Relaxed crystal structures

NbW3S8 (Pmm2), relaxed in r2SCAN+rVV10:
{"group": "Pmm2", "cell": {"a": 3.214, "b": 12.318, "c": 5.574}, "sites": [["Nb", "1a", 0, 0, 0], ["W", "1b", 0, 0.5, 0.3387], ["W", "1c", 0.5, 0, 0.5096], ["W", "1d", 0.5, 0.5, 0.8387], ["S", "2g", 0, 0.1253, 0.3435], ["S", "2g", 0, 0.3746, 0.0054], ["S", "2h", 0.5, 0.1285, 0.8337], ["S", "2h", 0.5, 0.3746, 0.5055]]}

WS2 (C2/m), relaxed in r2SCAN+rVV10:
{"group": "C2/m", "cell": {"a": 12.807, "b": 3.246, "c": 5.711, "beta": 112.14}, "sites": [["W", "4i", 0.2444, 0, 0.7987], ["S", "4i", 0.3941, 0, 0.2114], ["S", "4i", 0.8581, 0, 0.6761]]}

WS3 (P21/m), relaxed in r2SCAN+rVV10:
{"group": "P2_1/m", "cell": {"a": 7.206, "b": 3.105, "c": 7.41, "beta": 108.32}, "sites": [["W", "2e", 0.3019, 0.25, 0.7634], ["S", "2e", 0.7376, 0.25, 0.4888], ["S", "2e", 0.4219, 0.25, 0.1298], ["S", "2e", 0.9061, 0.25, 0.1486]]}

NbS3 (P21/m), no spin, relaxed in r2SCAN+rVV10:
{"group": "P2_1/m", "cell": {"a": 4.937, "b": 3.344, "c": 9.095, "beta": 96.86}, "sites": [["Nb", "2e", 0.2845, 0.25, 0.6555], ["S", "2e", 0.7619, 0.25, 0.5532], ["S", "2e", 0.4614, 0.25, 0.1716], ["S", "2e", 0.8908, 0.25, 0.1698]]}

Cu2WS4 (P-42m), relaxed in r2SCAN+rVV10:
{"group": "P-42m", "cell": {"a": 5.384, "c": 5.187}, "sites": [["W", "1a", 0, 0, 0], ["Cu", "2e", 0.5, 0, 0], ["S", "4n", 0.2394, 0.2394, 0.2487]]}

Cu2WS7 (P21), relaxed in r2SCAN+rVV10:
{"group": "P2_1", "cell": {"a": 5.381, "b": 5.402, "c": 15.931, "beta": 86.6}, "sites": [["W", "2a", 0.7783, 0.538, 0.3405], ["Cu", "2a", 0.7773, 0.0382, 0.3409], ["Cu", "2a", 0.2783, 0.5375, 0.341], ["S", "2a", 0.5531, 0.2995, 0.2593], ["S", "2a", 1.0321, 0.7778, 0.2602], ["S", "2a", 0.5249, 0.7762, 0.4219], ["S", "2a", 1.0024, 0.299, 0.4218], ["S", "2a", 0.785, 0.1085, 0.0636], ["S", "2a", 0.1534, 0.1788, 0.0849], ["S", "2a", 0.2114, 0.5508, 0.0643]]}

W3S14 (Cm), relaxed in r2SCAN+rVV10:
{"group": "Cm", "cell": {"a": 5.513, "b": 30.281, "c": 5.418, "beta": 119.53}, "sites": [["W", "2a", 0, 0, 0], ["W", "2a", 0.3334, 0, 0.6657], ["W", "2a", 0.6652, 0, 0.3319], ["S", "4b", 0.3331, 0.0519, 0.3316], ["S", "4b", 0.6667, 0.0517, -0.0017], ["S", "4b", -0.0011, 0.0514, 0.6639], ["S", "4b", -0.002, 0.1568, -0.1081], ["S", "4b", 0.3161, 0.1576, 0.7945], ["S", "4b", 0.3116, 0.2096, 0.5489], ["S", "4b", -0.005, 0.209, 0.1326]]}

W3S16 (P1), relaxed in r2SCAN+rVV10:
{"group": "P1", "cell": {"a": 5.535, "b": 5.464, "c": 16.464, "alpha": 93.28, "beta": 82.28, "gamma": 119.34}, "sites": [["W", "1a", 0, 0, 0], ["W", "1a", 0.3328, 0.667, 0.0002], ["W", "1a", 0.6664, 0.3337, 0], ["S", "1a", 0.2939, 0.9985, 0.0958], ["S", "1a", 0.6273, 0.6649, 0.0957], ["S", "1a", 0.9596, 0.3312, 0.0951], ["S", "1a", 0.3741, 0.0054, 0.9047], ["S", "1a", 0.7049, 0.6712, 0.9048], ["S", "1a", 0.0399, 0.3375, 0.9044], ["S", "1a", 0.8777, 0.0899, 0.2884], ["S", "1a", 0.1902, 0.5029, 0.2934], ["S", "1a", 0.1365, 0.7354, 0.3895], ["S", "1a", 0.8244, 0.8358, 0.3841], ["S", "1a", 0.2055, 0.2422, 0.5543], ["S", "1a", 0.5123, 0.6446, 0.5769], ["S", "1a", 0.8641, 0.3075, 0.5745], ["S", "1a", 0.4521, 0.6776, 0.7026], ["S", "1a", 0.8071, 0.3432, 0.7], ["S", "1a", 0.1156, 0.7491, 0.7193]]}

W3Te2S15 (P1), relaxed in r2SCAN+rVV10:
{"group": "P1", "cell": {"a": 5.523, "b": 5.401, "c": 19.215, "alpha": 93.25, "beta": 88.28, "gamma": 119.55}, "sites": [["W", "1a", 0, 0, 0], ["W", "1a", 0.3332, 0.6677, -0.0001], ["W", "1a", 0.6652, 0.3334, -0.0002], ["S", "1a", 0.3322, 0.0179, 0.0818], ["S", "1a", 0.6653, 0.6845, 0.0816], ["S", "1a", -0.0024, 0.3512, 0.0811], ["S", "1a", 0.3336, 0.9858, 0.918], ["S", "1a", 0.6673, 0.653, 0.9182], ["S", "1a", -0.0008, 0.3183, 0.9187], ["S", "1a", -0.0074, 0.1452, 0.2458], ["S", "1a", 0.3126, 0.5607, 0.2496], ["S", "1a", 0.2961, 0.8133, 0.3318], ["S", "1a", 0.979, 0.9085, 0.3278], ["Te", "1a", 0.4777, 0.439, 0.4613], ["S", "1a", 0.8435, 0.3087, 0.4669], ["Te", "1a", 0.668, 0.9195, 0.5453], ["S", "1a", 0.3145, 0.1459, 0.6669], ["S", "1a", 1.0017, 0.717, 0.6667], ["S", "1a", 0.3129, 0.3921, 0.7509], ["S", "1a", 0.0017, 0.5055, 0.7512]]}

WS4 (Cm), no spin, relaxed in r2SCAN+rVV10:
{"group": "Cm", "cell": {"a": 5.511, "b": 9.612, "c": 11.807, "beta": 96.49}, "sites": [["W", "2a", 0, 0, 0], ["W", "4b", -0.0001, 0.3337, -0.0003], ["S", "2a", 0.366, 0, 0.1326], ["S", "4b", 0.3657, 0.3329, 0.1323], ["S", "2a", 0.3006, 0, 0.8669], ["S", "4b", 0.3021, 0.3328, 0.8675], ["S", "2a", 0.0554, 0, 0.3893], ["S", "4b", 0.3004, 0.1629, 0.412], ["S", "4b", 0.3963, 0.163, 0.5862], ["S", "2a", 0.6412, 0, 0.6088]]}

W3S14 (C2), no spin, relaxed in r2SCAN+rVV10:
{"group": "C2", "cell": {"a": 9.427, "b": 5.509, "c": 15.596, "beta": 87.26}, "sites": [["W", "2a", 0, 0, 0], ["W", "4c", 0.3336, -0.0009, 0.0003], ["S", "4c", 0.9922, 0.3324, 0.1009], ["S", "4c", 0.3253, 0.3326, 0.1006], ["S", "4c", 0.6586, 0.3311, 0.1], ["S", "4c", 0.026, 0.9464, 0.3027], ["S", "4c", 0.2348, 0.055, 0.3086], ["S", "4c", 0.3454, 0.9203, 0.4092], ["S", "4c", 0.3916, 0.5561, 0.4032]]}

WS4 (Cm), relaxed in r2SCAN+rVV10:
{"group": "Cm", "cell": {"a": 5.511, "b": 9.612, "c": 11.808, "beta": 96.48}, "sites": [["W", "2a", 0, 0, 0], ["W", "4b", -0.0001, 0.3337, -0.0003], ["S", "2a", 0.366, 0, 0.1326], ["S", "4b", 0.3656, 0.3329, 0.1323], ["S", "2a", 0.3006, 0, 0.8669], ["S", "4b", 0.3022, 0.3328, 0.8675], ["S", "2a", 0.0549, 0, 0.3893], ["S", "4b", 0.2999, 0.1629, 0.4121], ["S", "4b", 0.3958, 0.1629, 0.5862], ["S", "2a", 0.6406, 0, 0.6088]]}
